Relaxed crystal structures

CrTcF6 (I4/mmm), relaxed in r2SCAN+U:
{"group": "I4/mmm", "cell": {"a": 5.565, "c": 8.315}, "sites": [["Cr", "2a", 0, 0, 0], ["Tc", "2b", 0, 0, 0.5], ["F", "4e", 0, 0, 0.2668], ["F", "8h", 0.2522, 0.2522, 0]]}

AgCrF6 (P-1), relaxed in r2SCAN+U:
{"group": "P-1", "cell": {"a": 5.399, "b": 5.695, "c": 5.636, "alpha": 51.26, "beta": 54.98, "gamma": 53.84}, "sites": [["Ag", "1a", 0, 0, 0], ["Cr", "1h", 0.5, 0.5, 0.5], ["F", "2i", 0.3074, 0.5479, 0.8576], ["F", "2i", 0.8989, 0.2645, 0.5712], ["F", "2i", 0.576, 0.8724, 0.2708]]}

CuCrF6 (P-1), relaxed in HSE06:
{"group": "P-1", "cell": {"a": 5.016, "b": 5.22, "c": 5.255, "alpha": 61.79, "beta": 89.3, "gamma": 61.85}, "sites": [["Cu", "1a", 0, 0, 0], ["Cr", "1f", 0.5, 0, 0.5], ["F", "2i", 0.1663, 0.0902, 0.264], ["F", "2i", 0.2523, 0.1024, 0.747], ["F", "2i", 0.3858, 0.4347, 0.276]]}

CuCrF6 (R-3), relaxed in r2SCANh:
{"group": "R-3", "cell": {"a": 4.818, "c": 13.108}, "sites": [["Cu", "3a", 0, 0, 0], ["Cr", "3b", 0, 0, 0.5], ["F", "18f", 0.0004, 0.3627, 0.2498]]}

AgCrF5 (P-1), relaxed in r2SCAN+U:
{"group": "P-1", "cell": {"a": 5.388, "b": 5.023, "c": 3.825, "alpha": 68.67, "beta": 104.87, "gamma": 87.92}, "sites": [["Cr", "1a", 0, 0, 0], ["Ag", "1e", 0.5, 0.5, 0], ["F", "1b", 0, 0, 0.5], ["F", "2i", 0.1505, 0.34, 0.885], ["F", "2i", 0.6653, 0.2235, 0.7687]]}

CuCrF6 (P21/c), relaxed in r2SCAN+U:
{"group": "P2_1/n", "cell": {"a": 4.896, "b": 5.192, "c": 7.175, "beta": 89.87}, "sites": [["Cu", "2a", 0, 0, 0], ["Cr", "2d", 0, 0, 0.5], ["F", "4e", 0.1253, 0.9694, 0.2525], ["F", "4e", 0.6793, 0.8077, 0.0614], ["F", "4e", 0.1844, 0.6874, 0.9387]]}

CuCrF6 (R32), relaxed in r2SCAN+U:
{"group": "R32", "cell": {"a": 4.852, "c": 26.326}, "sites": [["Cu", "6c", 0, 0, 0.3744], ["Cr", "6c", 0, 0, 0.1233], ["F", "9d", 0.367, 0, 0], ["F", "9e", 0.3713, 0, 0.5], ["F", "18f", 0.6391, -0.0007, 0.2497]]}

CuCrF6 (P-1), relaxed in r2SCAN+U:
{"group": "P-1", "cell": {"a": 5.244, "b": 5.376, "c": 5.252, "alpha": 54.04, "beta": 56.5, "gamma": 56.21}, "sites": [["Cu", "1a", 0, 0, 0], ["Cr", "1h", 0.5, 0.5, 0.5], ["F", "2i", 0.2761, 0.5874, 0.8632], ["F", "2i", 0.8796, 0.2485, 0.6189], ["F", "2i", 0.6132, 0.8629, 0.2642]]}
